Relaxed structures: monolayer GeS on RhTe2

The learned potential PET-MAD placed the sheet on the contact. DFT then relaxed the sheet and the contact's outer planes.

The sheet on a slab of the contact (Ge18Rh22S18Te44), relaxed in r2SCAN+rVV10:
102
Lattice="10.5975 0 0 0 13.8201 0 0 0 28.0843" pbc="T T F"
Te 8.35 0.419 7.06
Te 1.606 1.675 7.06
Te 5.459 2.932 7.06
Te 9.313 4.188 7.06
Te 2.569 5.444 7.06
Te 6.423 6.701 7.06
Te 10.276 7.957 7.06
Te 3.533 9.213 7.06
Te 7.386 10.47 7.06
Te 0.642 11.726 7.06
Te 4.496 12.982 7.06
Rh 6.102 0.838 8.463
Rh 9.955 2.094 8.463
Rh 3.211 3.35 8.463
Rh 7.065 4.607 8.463
Rh 0.321 5.863 8.463
Rh 4.175 7.12 8.463
Rh 8.028 8.376 8.463
Rh 1.284 9.632 8.463
Rh 5.138 10.889 8.463
Rh 8.992 12.145 8.463
Rh 2.248 13.401 8.463
Te 0 0 9.831
Te 3.854 1.256 9.831
Te 7.707 2.513 9.831
Te 0.963 3.769 9.831
Te 4.817 5.026 9.831
Te 8.671 6.282 9.831
Te 1.927 7.538 9.831
Te 5.78 8.795 9.831
Te 9.634 10.051 9.831
Te 2.89 11.307 9.831
Te 6.744 12.564 9.831
Te 8.284 0.284 12.444
Te 1.554 1.562 12.425
Te 5.379 2.815 12.458
Te 9.23 4.059 12.46
Te 2.498 5.335 12.465
Te 6.339 6.575 12.457
Te 10.211 7.83 12.453
Te 3.476 9.105 12.464
Te 7.319 10.346 12.464
Te 0.576 11.61 12.476
Te 4.423 12.872 12.489
Rh 6.068 0.66 13.835
Rh 9.918 1.891 13.795
Rh 3.138 3.172 13.833
Rh 6.991 4.421 13.844
Rh 0.254 5.667 13.836
Rh 4.106 6.942 13.844
Rh 7.966 8.17 13.823
Rh 1.233 9.429 13.837
Rh 8.923 11.96 13.847
Rh 5.096 10.704 13.856
Rh 2.169 13.244 13.851
Te 3.806 1.019 15.19
Te 7.687 2.257 15.188
Te 0.884 3.498 15.202
Te 4.742 4.786 15.204
Te 8.605 6.025 15.205
Te 1.857 7.267 15.219
Te 5.739 8.539 15.21
Te 9.575 9.785 15.175
Te 2.822 11.059 15.178
Te 6.685 12.327 15.227
Te 10.516 13.576 15.219
Ge 10.259 1.181 18.305
Ge 6.672 5.769 18.341
Ge 6.679 10.377 18.331
Ge 3.15 1.227 18.445
Ge 6.67 1.221 18.385
Ge 3.207 5.764 18.395
Ge 10.279 5.802 18.351
Ge 10.217 10.453 18.351
Ge 3.185 10.476 18.48
S 8.485 4.2 18.618
S 8.472 8.794 18.62
S 1.406 8.861 18.624
S 8.456 13.428 18.611
S 1.436 4.186 18.74
S 4.902 8.802 18.722
S 1.421 13.387 18.68
S 4.905 13.415 18.669
S 4.943 4.134 18.763
S 6.713 6.512 20.648
S 6.701 11.138 20.632
S 6.727 1.9 20.714
S 10.237 1.903 20.653
S 3.161 6.533 20.695
S 10.237 6.536 20.658
S 10.213 11.142 20.695
S 3.173 1.89 20.801
S 3.157 11.149 20.805
Ge 8.492 3.519 20.949
Ge 1.395 8.149 20.947
Ge 8.465 8.136 20.943
Ge 8.452 12.754 20.943
Ge 4.949 8.106 21.023
Ge 4.95 12.748 20.994
Ge 1.37 12.755 21.017
Ge 1.395 3.489 21.056
Ge 4.957 3.488 21.08
